Relaxed structures from a DFT study of Ta in place of Al at the 180° domain wall on (21-30) in wurtzite AlN

They can include metastable forms and reference structures, such as a clean host or a free molecule. Learned potentials proposed many of the starting structures, and made any amorphous part.

The defect with the wall at one place (Al107N108Ta, charge +2), relaxed in r2SCAN+rVV10:
216
Lattice="9.9454 0 0 0 8.2116 0 -0.0002 2.931 27.5021" pbc="T T T"
N 2.632 0.239 0.377
N 7.604 0.24 0.38
Al 4.547 0.252 0.397
Al 9.518 0.251 0.402
N 0.146 1.982 0.718
Al 2.062 1.968 0.732
N 5.117 1.983 0.716
Al 7.032 1.969 0.733
N 2.629 5.526 1.399
Al 4.549 5.529 1.418
N 7.601 5.527 1.4
Al 9.521 5.529 1.42
N 0.161 7.276 1.714
Al 2.046 7.271 1.715
N 5.133 7.277 1.712
Al 7.018 7.271 1.716
N 2.645 2.589 2.391
Al 4.534 2.587 2.395
N 7.617 2.589 2.392
Al 9.507 2.587 2.396
N 0.159 4.339 2.729
Al 2.05 4.344 2.73
N 5.132 4.339 2.729
Al 7.022 4.345 2.73
N 2.641 7.866 3.403
Al 4.537 7.868 3.413
N 7.614 7.866 3.403
Al 9.51 7.867 3.414
N 0.156 1.413 3.744
Al 2.053 1.411 3.749
N 5.128 1.413 3.744
Al 7.025 1.411 3.749
N 2.643 4.93 4.42
Al 4.538 4.929 4.425
N 7.615 4.93 4.42
Al 9.511 4.929 4.425
N 0.156 6.688 4.756
Al 2.054 6.689 4.756
N 5.129 6.688 4.756
Al 7.027 6.689 4.756
N 2.643 1.999 5.439
Al 4.541 1.998 5.438
N 7.615 1.999 5.439
Al 9.513 1.998 5.437
N 0.156 3.757 5.774
Al 2.052 3.758 5.768
N 5.129 3.757 5.774
Al 7.025 3.758 5.768
Al 4.539 7.276 6.445
Al 9.511 7.276 6.444
N 2.642 7.274 6.45
N 7.615 7.274 6.45
N 0.155 0.821 6.791
Al 2.051 0.819 6.78
N 5.128 0.821 6.792
Al 7.023 0.819 6.78
N 2.646 4.348 7.465
Al 4.536 4.343 7.463
N 7.618 4.348 7.465
Al 9.508 4.342 7.462
N 0.159 6.098 7.801
Al 2.048 6.1 7.797
N 5.131 6.098 7.803
Al 7.02 6.1 7.797
N 2.647 1.41 8.482
Al 4.532 1.416 8.479
N 7.619 1.41 8.482
Al 9.505 1.415 8.477
N 0.143 3.16 8.793
Al 2.063 3.158 8.774
N 5.114 3.161 8.796
Al 7.034 3.158 8.775
N 2.632 6.704 9.477
Al 4.547 6.719 9.461
N 7.603 6.706 9.476
Al 9.518 6.719 9.456
N 0.146 8.446 9.816
Al 2.061 8.435 9.796
N 5.117 8.448 9.819
Al 7.032 8.436 9.796
Al 0.245 3.769 10.552
N 2.158 3.758 10.569
Al 5.218 3.771 10.557
N 7.13 3.759 10.568
Al 2.734 5.487 10.889
N 4.646 5.501 10.908
Al 7.703 5.489 10.887
N 9.617 5.499 10.9
Al 0.245 9.048 11.575
N 2.163 9.045 11.592
Al 5.218 9.049 11.58
N 7.137 9.046 11.59
Al 2.752 2.577 11.871
N 4.636 2.586 11.907
Al 7.722 2.578 11.871
N 9.607 2.584 11.901
Al 0.267 6.109 12.537
N 2.154 6.108 12.582
Al 5.238 6.109 12.553
N 7.126 6.109 12.579
Al 2.753 7.863 12.89
N 4.642 7.86 12.924
Al 7.721 7.863 12.889
N 9.613 7.856 12.918
Al 0.27 3.174 13.563
N 2.163 3.174 13.597
Al 5.241 3.176 13.576
N 7.137 3.174 13.595
Al 2.76 4.928 13.9
N 4.651 4.934 13.937
Al 7.721 4.93 13.899
N 9.621 4.932 13.92
Al 0.272 8.449 14.575
N 2.164 8.447 14.617
N 7.141 8.447 14.612
Al 5.245 8.451 14.591
Al 2.764 1.993 14.915
Al 7.722 1.994 14.916
N 9.624 1.993 14.937
N 4.656 1.999 14.951
Al 0.291 5.555 15.538
N 2.171 5.519 15.632
Al 5.247 5.529 15.598
N 7.145 5.525 15.62
Al 2.771 7.284 15.946
Al 7.727 7.284 15.945
N 4.66 7.28 15.97
N 9.633 7.278 15.972
Al 0.293 2.533 16.59
N 2.175 2.589 16.645
Al 5.249 2.571 16.626
N 7.148 2.578 16.64
Al 2.807 4.329 16.916
Al 7.659 4.336 16.935
N 9.615 4.332 16.928
N 4.684 4.348 16.99
Al 0.294 7.919 17.612
Al 5.252 7.87 17.643
N 2.176 7.865 17.666
N 7.153 7.871 17.656
Al 2.779 9.631 17.995
N 4.666 9.624 18.001
Al 7.729 9.631 17.994
N 9.638 9.648 18.002
Ta 0.225 4.934 18.679
N 2.174 4.931 18.677
Al 5.268 4.93 18.678
N 7.212 4.93 18.677
Al 2.809 6.749 19.032
N 4.687 6.688 19.017
Al 7.661 6.731 19.029
N 9.617 6.758 19.031
Al 0.296 10.145 19.712
N 2.179 10.211 19.695
Al 5.251 10.193 19.699
N 7.151 10.198 19.694
N 4.686 3.761 20.029
Al 2.808 3.723 20.087
Al 7.66 3.733 20.074
N 9.615 3.72 20.079
N 2.175 7.274 20.708
Al 5.249 7.279 20.74
N 7.147 7.278 20.721
Al 0.293 7.309 20.796
Al 2.773 9.039 21.08
N 4.661 9.037 21.051
Al 7.725 9.038 21.081
N 9.628 9.041 21.067
N 2.172 4.341 21.724
N 7.145 4.343 21.738
Al 0.291 4.347 21.827
Al 5.247 4.346 21.762
Al 2.77 6.104 22.095
N 4.658 6.102 22.067
Al 7.726 6.103 22.096
N 9.63 6.098 22.066
N 2.167 9.622 22.746
N 7.14 9.623 22.749
Al 0.272 9.625 22.79
Al 5.242 9.622 22.772
Al 2.764 3.164 23.114
N 4.653 3.171 23.082
Al 7.723 3.166 23.117
N 9.621 3.166 23.1
Al 0.268 6.692 23.8
N 2.162 6.685 23.757
Al 5.241 6.691 23.787
N 7.138 6.686 23.762
Al 2.756 8.442 24.122
N 4.649 8.446 24.099
Al 7.723 8.443 24.123
N 9.62 8.444 24.104
Al 0.266 3.755 24.823
N 2.154 3.759 24.774
Al 5.237 3.756 24.807
N 7.127 3.76 24.779
Al 2.753 5.512 25.142
N 4.641 5.511 25.113
Al 7.722 5.511 25.144
N 9.613 5.509 25.116
Al 0.264 9.039 25.828
N 2.149 9.032 25.79
Al 5.237 9.04 25.822
N 7.122 9.033 25.793
Al 2.733 10.78 26.118
N 4.65 10.784 26.105
Al 7.702 10.781 26.121
N 9.622 10.782 26.112
Al 0.246 6.13 26.808
N 2.159 6.117 26.788
Al 5.218 6.13 26.804
N 7.132 6.118 26.79
Al 2.732 7.847 27.139
Al 7.703 7.848 27.14
N 4.644 7.86 27.127
N 9.617 7.858 27.129

The defect with the wall at one place (Al107N108Ta, charge +2), relaxed in r2SCAN+rVV10:
216
Lattice="9.9454 0 0 0 8.2116 0 -0.0002 2.931 27.5021" pbc="T T T"
N 2.655 0.241 0.373
N 7.628 0.24 0.374
Al 4.568 0.252 0.361
Al 9.541 0.251 0.356
N 0.168 1.981 0.704
Al 2.082 1.97 0.691
N 5.139 1.982 0.712
Al 7.052 1.969 0.693
N 2.648 5.527 1.394
Al 4.567 5.53 1.384
N 7.622 5.527 1.396
Al 9.54 5.53 1.379
N 0.178 7.277 1.705
Al 2.063 7.271 1.675
N 5.149 7.279 1.711
Al 7.033 7.27 1.675
Al 9.518 2.591 2.341
N 2.658 2.59 2.383
Al 4.547 2.591 2.357
N 7.631 2.59 2.387
N 0.172 4.337 2.722
Al 2.063 4.344 2.693
N 5.143 4.342 2.728
Al 7.031 4.345 2.695
N 2.648 7.867 3.399
Al 4.543 7.869 3.38
N 7.621 7.867 3.402
Al 9.514 7.867 3.368
N 0.164 1.413 3.724
Al 2.063 1.412 3.704
N 5.133 1.416 3.742
Al 7.024 1.41 3.704
N 2.643 4.929 4.416
Al 4.539 4.932 4.395
N 7.62 4.929 4.421
Al 9.512 4.931 4.379
N 0.16 6.686 4.742
Al 2.062 6.687 4.721
Al 7.021 6.686 4.72
N 5.128 6.692 4.756
Al 9.493 2.036 5.343
N 2.639 2.007 5.424
Al 4.537 2.011 5.403
N 7.612 2 5.437
Al 2.057 3.766 5.75
N 0.15 3.76 5.777
N 5.123 3.762 5.775
Al 7.013 3.766 5.751
Al 9.491 7.227 6.395
N 2.636 7.271 6.445
Al 4.535 7.264 6.431
N 7.608 7.281 6.45
N 0.169 0.814 6.734
Al 2.124 0.817 6.74
Al 6.976 0.81 6.721
N 5.099 0.83 6.795
Al 4.532 4.352 7.449
Al 9.49 4.4 7.418
N 7.607 4.346 7.472
N 2.631 4.353 7.462
N 0.145 6.13 7.808
Al 2.055 6.113 7.8
N 5.117 6.106 7.807
Al 7.005 6.113 7.801
N 2.571 1.412 8.484
Al 4.515 1.411 8.484
N 7.61 1.412 8.483
Ta 9.558 1.416 8.485
N 0.166 3.24 8.838
Al 2.122 3.213 8.836
N 5.097 3.169 8.824
Al 6.975 3.23 8.838
Al 9.488 6.627 9.519
N 2.632 6.68 9.501
Al 4.532 6.675 9.506
N 7.604 6.692 9.502
N 5.098 8.455 9.836
N 0.168 8.415 9.887
Al 2.123 8.427 9.881
Al 6.975 8.415 9.895
N 2.636 3.759 10.529
Al 4.535 3.761 10.547
N 7.608 3.756 10.515
Al 9.49 3.79 10.603
N 0.156 5.523 10.875
Al 2.059 5.52 10.888
N 5.122 5.519 10.858
Al 7.011 5.52 10.887
N 2.639 9.037 11.545
N 7.611 9.034 11.531
Al 4.537 9.04 11.569
Al 9.493 9.04 11.634
N 0.154 2.58 11.874
Al 2.058 2.585 11.904
N 5.125 2.584 11.875
Al 7.014 2.585 11.903
N 2.644 6.105 12.557
Al 4.542 6.103 12.58
N 7.617 6.103 12.553
Al 9.512 6.106 12.598
N 0.163 7.86 12.908
Al 2.061 7.859 12.925
N 5.131 7.864 12.889
Al 7.021 7.857 12.922
N 2.646 3.167 13.57
Al 4.544 3.172 13.595
N 7.623 3.166 13.565
Al 9.517 3.174 13.608
N 0.164 4.926 13.911
Al 2.061 4.925 13.931
N 5.135 4.928 13.907
Al 7.029 4.924 13.929
Al 4.548 8.45 14.614
Al 9.519 8.448 14.631
N 2.658 8.453 14.587
N 7.631 8.453 14.582
N 0.172 1.991 14.924
N 5.144 1.993 14.92
Al 7.032 1.993 14.949
Al 2.062 1.993 14.951
N 2.663 5.515 15.6
Al 4.549 5.522 15.63
N 7.636 5.514 15.598
Al 9.521 5.521 15.635
N 0.163 7.263 15.92
Al 2.083 7.263 15.929
N 5.135 7.266 15.913
Al 7.052 7.262 15.925
N 2.653 2.599 16.598
Al 4.567 2.612 16.612
N 7.626 2.599 16.596
Al 9.54 2.612 16.616
N 0.169 4.34 16.936
Al 2.082 4.329 16.948
N 5.141 4.341 16.934
Al 7.053 4.329 16.946
Al 0.268 7.875 17.711
N 2.181 7.865 17.689
Al 5.239 7.876 17.707
N 7.153 7.864 17.686
Al 2.753 9.594 18.043
N 4.668 9.607 18.025
Al 7.724 9.592 18.041
N 9.64 9.606 18.027
Al 0.264 4.942 18.729
N 2.184 4.94 18.709
Al 5.237 4.942 18.727
N 7.157 4.939 18.708
Al 2.768 6.684 19.025
N 4.653 6.689 19.021
Al 7.739 6.684 19.024
N 9.625 6.689 19.023
Al 0.279 10.212 19.705
N 2.168 10.214 19.701
Al 5.252 10.212 19.704
N 7.141 10.213 19.7
Al 2.764 3.757 20.039
N 4.654 3.752 20.038
Al 7.736 3.757 20.038
N 9.626 3.752 20.038
Al 0.276 7.28 20.723
N 2.171 7.279 20.712
Al 5.248 7.28 20.722
N 7.144 7.279 20.711
Al 2.76 9.035 21.057
N 4.657 9.037 21.052
Al 7.733 9.035 21.057
N 9.63 9.037 21.052
Al 0.275 4.341 21.733
N 2.17 4.343 21.728
Al 5.247 4.342 21.733
N 7.143 4.343 21.728
Al 2.759 6.102 22.064
N 4.657 6.101 22.064
Al 7.731 6.102 22.064
N 9.629 6.1 22.063
Al 0.272 9.622 22.745
N 2.17 9.623 22.747
Al 5.245 9.622 22.745
N 7.143 9.623 22.747
Al 2.761 3.171 23.076
N 4.656 3.17 23.082
Al 7.733 3.17 23.075
N 9.629 3.169 23.081
Al 0.274 6.689 23.751
N 2.171 6.687 23.758
Al 5.247 6.689 23.752
N 7.143 6.687 23.758
Al 2.762 8.444 24.087
N 4.658 8.445 24.099
Al 7.735 8.443 24.087
N 9.63 8.445 24.098
Al 0.277 3.755 24.77
N 2.167 3.761 24.772
Al 5.25 3.755 24.771
N 7.14 3.76 24.772
Al 2.766 5.513 25.104
N 4.655 5.511 25.11
Al 7.737 5.512 25.105
N 9.627 5.51 25.108
Al 0.28 9.04 25.784
N 2.166 9.035 25.789
Al 5.253 9.04 25.786
N 7.138 9.034 25.789
Al 2.751 10.782 26.081
N 4.671 10.785 26.102
Al 7.722 10.782 26.081
N 9.642 10.784 26.099
Al 0.267 6.132 26.763
N 2.182 6.119 26.782
Al 5.238 6.131 26.768
N 7.154 6.117 26.784
Al 2.753 7.849 27.102
Al 7.724 7.848 27.102
N 4.668 7.86 27.125
N 9.639 7.859 27.122

The defect with the wall at one place (Al107N108Ta, charge +2), relaxed in r2SCAN+rVV10:
216
Lattice="9.9454 0 0 0 8.2116 0 -0.0002 2.931 27.5021" pbc="T T T"
N 2.642 0.24 0.374
N 7.615 0.24 0.375
Al 4.556 0.251 0.377
Al 9.528 0.251 0.377
N 0.155 1.98 0.712
Al 2.07 1.969 0.713
N 5.128 1.981 0.713
Al 7.042 1.969 0.713
N 2.64 5.527 1.395
Al 4.559 5.529 1.398
N 7.612 5.527 1.396
Al 9.531 5.528 1.397
N 0.17 7.276 1.708
Al 2.055 7.271 1.694
N 5.143 7.277 1.708
Al 7.028 7.271 1.694
N 2.654 2.589 2.387
Al 4.543 2.587 2.375
N 7.626 2.589 2.387
Al 9.516 2.587 2.373
N 0.169 4.339 2.722
Al 2.059 4.344 2.708
N 5.141 4.339 2.724
Al 7.031 4.344 2.708
N 2.65 7.866 3.399
Al 4.546 7.867 3.392
N 7.623 7.866 3.399
Al 9.518 7.867 3.391
N 0.164 1.411 3.737
Al 2.061 1.41 3.726
N 5.137 1.412 3.74
Al 7.033 1.41 3.727
N 2.651 4.93 4.414
Al 4.546 4.929 4.404
N 7.623 4.93 4.414
Al 9.518 4.929 4.4
N 0.164 6.687 4.75
Al 2.062 6.688 4.734
Al 7.034 6.688 4.734
N 5.137 6.688 4.752
N 2.65 1.998 5.434
Al 4.548 1.998 5.417
N 7.623 1.998 5.434
Al 9.52 1.997 5.413
Al 2.059 3.757 5.744
Al 7.03 3.757 5.744
N 0.164 3.755 5.763
N 5.136 3.757 5.77
N 2.648 7.273 6.447
Al 4.545 7.276 6.425
N 7.622 7.273 6.447
Al 9.518 7.275 6.421
N 0.162 0.819 6.784
Al 2.057 0.817 6.756
N 5.134 0.821 6.788
Al 7.029 0.818 6.758
Al 4.542 4.344 7.443
Al 9.511 4.344 7.429
N 2.653 4.348 7.457
N 7.623 4.347 7.457
N 0.164 6.093 7.797
Al 2.055 6.098 7.779
N 5.136 6.098 7.8
Al 7.024 6.099 7.777
N 2.655 1.408 8.477
Al 4.541 1.415 8.461
N 7.624 1.411 8.479
Al 9.507 1.413 8.451
Al 2.078 3.154 8.746
Al 7.034 3.158 8.75
N 0.152 3.159 8.773
N 5.115 3.163 8.793
Al 4.553 6.718 9.448
Al 9.515 6.718 9.434
N 2.636 6.698 9.476
N 7.608 6.703 9.472
N 0.155 8.442 9.8
Al 2.075 8.43 9.773
N 5.119 8.449 9.818
Al 7.031 8.433 9.778
Al 0.259 3.811 10.484
Al 5.228 3.781 10.541
N 2.158 3.76 10.568
N 7.141 3.767 10.555
Al 2.75 5.493 10.889
N 4.657 5.505 10.908
Al 7.7 5.501 10.887
N 9.622 5.508 10.914
Al 0.257 8.999 11.546
N 2.163 9.047 11.589
Al 5.227 9.035 11.58
N 7.149 9.037 11.583
Al 2.796 2.561 11.82
Al 7.658 2.572 11.847
N 9.596 2.574 11.845
N 4.664 2.589 11.909
Al 0.286 6.163 12.528
N 2.162 6.109 12.586
Al 5.242 6.114 12.559
N 7.135 6.117 12.578
Al 2.768 7.874 12.91
N 4.65 7.863 12.924
Al 7.718 7.872 12.914
N 9.62 7.884 12.929
Ta 0.218 3.179 13.599
N 2.163 3.174 13.597
Al 5.26 3.174 13.598
N 7.203 3.173 13.595
N 4.678 4.931 13.938
Al 2.8 4.99 13.953
Al 7.652 4.972 13.95
N 9.609 5.001 13.954
Al 0.29 8.387 14.637
Al 5.244 8.434 14.623
N 7.143 8.439 14.617
N 2.172 8.451 14.616
N 4.679 2.003 14.949
Al 2.8 1.964 15.006
Al 7.652 1.977 14.992
N 9.611 1.965 14.999
N 2.17 5.516 15.63
N 7.142 5.519 15.643
Al 5.243 5.52 15.661
Al 0.288 5.551 15.717
Al 2.768 7.28 16.001
N 4.656 7.278 15.972
Al 7.719 7.28 16.002
N 9.623 7.283 15.99
N 2.17 2.583 16.645
Al 0.288 2.59 16.749
Al 5.243 2.588 16.682
N 7.142 2.585 16.659
Al 2.767 4.346 17.017
N 4.656 4.344 16.989
Al 7.723 4.345 17.017
N 9.627 4.34 16.988
Al 0.272 7.867 17.71
N 2.165 7.863 17.666
Al 5.242 7.863 17.692
N 7.138 7.864 17.67
Al 2.762 9.616 18.039
N 4.652 9.623 18.004
Al 7.72 9.618 18.041
N 9.62 9.618 18.022
Al 0.268 4.934 18.722
N 2.162 4.929 18.678
Al 5.241 4.932 18.709
N 7.138 4.93 18.683
Al 2.755 6.688 19.046
N 4.649 6.689 19.02
Al 7.723 6.689 19.048
N 9.621 6.688 19.024
Al 0.265 10.208 19.741
N 2.16 10.209 19.699
Al 5.237 10.21 19.725
N 7.133 10.21 19.704
N 4.647 3.756 20.034
N 9.619 3.754 20.038
Al 2.752 3.756 20.058
Al 7.721 3.756 20.061
Al 0.263 7.275 20.741
N 2.159 7.276 20.713
Al 5.236 7.277 20.735
N 7.132 7.276 20.716
Al 2.75 9.033 21.074
N 4.645 9.034 21.052
Al 7.72 9.033 21.076
N 9.617 9.031 21.059
N 2.158 4.344 21.728
Al 5.234 4.343 21.748
N 7.13 4.344 21.73
Al 0.262 4.343 21.752
Al 2.748 6.101 22.084
N 4.644 6.101 22.066
Al 7.72 6.101 22.086
N 9.616 6.099 22.069
N 2.157 9.622 22.747
N 7.129 9.622 22.75
Al 0.26 9.621 22.768
Al 5.232 9.622 22.764
Al 2.748 3.17 23.093
N 4.643 3.17 23.081
Al 7.72 3.169 23.095
N 9.616 3.169 23.083
Al 0.261 6.688 23.773
N 2.157 6.686 23.761
Al 5.233 6.689 23.771
N 7.13 6.687 23.762
Al 2.749 8.443 24.107
N 4.644 8.445 24.1
Al 7.721 8.443 24.108
N 9.616 8.444 24.102
Al 0.263 3.755 24.789
N 2.153 3.76 24.773
Al 5.235 3.755 24.788
N 7.126 3.76 24.774
Al 2.751 5.512 25.124
N 4.64 5.51 25.112
Al 7.724 5.512 25.125
N 9.613 5.509 25.113
Al 0.266 9.039 25.805
N 2.151 9.034 25.791
Al 5.239 9.04 25.804
N 7.124 9.034 25.791
Al 2.736 10.782 26.1
N 4.655 10.784 26.102
Al 7.708 10.782 26.1
N 9.627 10.783 26.103
Al 0.252 6.129 26.786
N 2.167 6.118 26.786
Al 5.224 6.129 26.786
N 7.139 6.118 26.787
Al 2.739 7.848 27.12
Al 7.711 7.848 27.121
N 4.652 7.858 27.124
N 9.625 7.858 27.124

The defect with the wall at one place (Al107N108Ta, charge +2), relaxed in r2SCAN+rVV10:
216
Lattice="9.9454 0 0 0 8.2116 0 -0.0002 2.931 27.5021" pbc="T T T"
N 2.643 0.24 0.375
N 7.616 0.241 0.375
Al 4.557 0.251 0.377
Al 9.53 0.251 0.377
N 0.157 1.981 0.712
Al 2.071 1.97 0.712
N 5.129 1.981 0.712
Al 7.043 1.97 0.712
N 2.641 5.527 1.397
Al 4.56 5.528 1.398
N 7.613 5.527 1.396
Al 9.533 5.528 1.397
N 0.171 7.276 1.708
Al 2.057 7.271 1.694
N 5.144 7.277 1.708
Al 7.029 7.271 1.694
N 2.655 2.59 2.387
Al 4.544 2.587 2.374
N 7.628 2.59 2.386
Al 9.517 2.587 2.373
N 0.17 4.339 2.724
Al 2.061 4.344 2.71
N 5.142 4.339 2.725
Al 7.032 4.344 2.709
N 2.652 7.865 3.4
Al 4.547 7.867 3.393
N 7.624 7.866 3.399
Al 9.52 7.867 3.391
N 0.166 1.411 3.736
Al 2.063 1.41 3.726
N 5.139 1.413 3.738
Al 7.035 1.41 3.725
N 2.653 4.93 4.418
Al 4.548 4.93 4.405
N 7.625 4.93 4.416
Al 9.521 4.93 4.401
Al 2.064 6.689 4.736
Al 7.036 6.689 4.735
N 0.166 6.688 4.752
N 5.138 6.689 4.754
N 2.653 1.998 5.431
Al 4.549 1.998 5.414
N 7.625 1.999 5.43
Al 9.521 1.996 5.41
Al 2.064 3.755 5.75
Al 7.034 3.756 5.747
N 0.167 3.753 5.763
N 5.138 3.756 5.77
N 2.65 7.277 6.45
Al 4.548 7.277 6.43
N 7.624 7.277 6.447
Al 9.521 7.276 6.426
N 0.165 0.823 6.782
Al 2.06 0.824 6.758
N 5.137 0.825 6.785
Al 7.031 0.823 6.757
Al 4.544 4.346 7.438
Al 9.519 4.345 7.424
N 2.648 4.34 7.465
N 7.624 4.342 7.46
N 0.163 6.097 7.801
Al 2.059 6.097 7.773
N 5.134 6.101 7.804
Al 7.028 6.098 7.77
Al 9.513 1.407 8.448
N 2.653 1.416 8.476
Al 4.543 1.41 8.457
N 7.625 1.416 8.475
N 0.166 3.164 8.806
Al 2.059 3.166 8.795
N 5.135 3.167 8.814
Al 7.018 3.165 8.778
N 2.652 6.684 9.496
Al 4.538 6.696 9.477
N 7.627 6.689 9.489
Al 9.509 6.695 9.465
N 0.154 8.434 9.795
Al 2.08 8.433 9.767
N 5.116 8.442 9.809
Al 7.035 8.435 9.767
Al 9.49 3.822 10.4
N 2.643 3.764 10.498
Al 4.566 3.797 10.46
N 7.599 3.78 10.48
N 0.15 5.514 10.837
Al 2.079 5.499 10.805
N 5.121 5.523 10.834
Al 7.03 5.52 10.799
Al 0.259 8.999 11.539
N 2.16 9.037 11.586
Al 5.23 9.033 11.57
N 7.146 9.032 11.573
Al 2.795 2.531 11.868
N 4.69 2.574 11.925
Al 7.621 2.562 11.869
N 9.609 2.555 11.867
N 2.165 6.112 12.61
Al 5.226 6.122 12.596
N 7.151 6.121 12.595
Al 0.261 6.171 12.569
Al 2.767 7.862 12.907
N 4.646 7.867 12.922
Al 7.719 7.868 12.907
N 9.615 7.892 12.928
Ta 0.218 3.18 13.594
N 2.166 3.173 13.596
Al 5.26 3.174 13.597
N 7.194 3.178 13.598
N 4.67 4.926 13.94
Al 2.797 4.989 13.948
Al 7.653 4.976 13.947
N 9.599 5 13.955
Al 0.288 8.392 14.637
Al 5.243 8.439 14.622
N 7.142 8.442 14.612
N 2.171 8.452 14.614
Al 2.8 1.962 15.011
N 4.678 2.005 14.952
Al 7.652 1.977 14.993
N 9.609 1.967 14.998
N 2.168 5.513 15.63
N 7.139 5.519 15.643
Al 5.242 5.519 15.664
Al 0.287 5.55 15.719
Al 2.765 7.279 15.998
N 4.654 7.278 15.97
Al 7.716 7.28 15.998
N 9.621 7.283 15.987
N 2.167 2.583 16.646
Al 0.286 2.59 16.747
Al 5.242 2.588 16.683
N 7.141 2.585 16.659
Al 2.765 4.345 17.017
N 4.654 4.344 16.99
Al 7.721 4.346 17.017
N 9.625 4.34 16.989
Al 0.27 7.867 17.708
N 2.164 7.862 17.665
Al 5.24 7.863 17.69
N 7.137 7.865 17.668
Al 2.76 9.615 18.039
N 4.651 9.623 18.004
Al 7.719 9.618 18.04
N 9.619 9.618 18.021
Al 0.267 4.934 18.723
N 2.16 4.929 18.679
Al 5.24 4.932 18.71
N 7.137 4.93 18.684
Al 2.753 6.688 19.045
N 4.648 6.689 19.019
Al 7.721 6.689 19.046
N 9.619 6.688 19.023
Al 0.264 10.208 19.74
N 2.159 10.209 19.699
Al 5.236 10.21 19.725
N 7.132 10.21 19.703
N 4.646 3.756 20.035
N 9.618 3.754 20.038
Al 2.751 3.756 20.058
Al 7.72 3.756 20.061
Al 0.262 7.276 20.74
N 2.158 7.276 20.713
Al 5.235 7.277 20.735
N 7.131 7.277 20.715
Al 2.749 9.033 21.074
N 4.644 9.034 21.052
Al 7.719 9.033 21.076
N 9.616 9.031 21.059
N 2.157 4.344 21.728
Al 5.234 4.343 21.748
N 7.13 4.344 21.73
Al 0.261 4.343 21.752
Al 2.748 6.101 22.084
N 4.644 6.101 22.066
Al 7.719 6.101 22.085
N 9.616 6.1 22.068
N 2.157 9.622 22.748
N 7.129 9.622 22.749
Al 0.259 9.621 22.768
Al 5.232 9.622 22.764
Al 2.748 3.17 23.093
N 4.643 3.17 23.081
Al 7.72 3.169 23.095
N 9.616 3.169 23.083
Al 0.261 6.688 23.773
N 2.157 6.687 23.76
Al 5.233 6.689 23.771
N 7.13 6.687 23.761
Al 2.749 8.443 24.107
N 4.644 8.445 24.1
Al 7.721 8.443 24.108
N 9.617 8.444 24.102
Al 0.263 3.755 24.789
N 2.153 3.76 24.773
Al 5.236 3.755 24.788
N 7.126 3.76 24.774
Al 2.751 5.512 25.124
N 4.641 5.51 25.111
Al 7.724 5.512 25.124
N 9.613 5.509 25.112
Al 0.267 9.039 25.805
N 2.152 9.034 25.791
Al 5.239 9.04 25.804
N 7.124 9.034 25.792
Al 2.736 10.782 26.1
N 4.655 10.784 26.102
Al 7.708 10.782 26.1
N 9.628 10.783 26.103
Al 0.253 6.129 26.785
N 2.167 6.118 26.786
Al 5.225 6.129 26.785
N 7.14 6.118 26.786
Al 2.739 7.848 27.121
Al 7.712 7.848 27.121
N 4.653 7.859 27.125
N 9.625 7.858 27.124
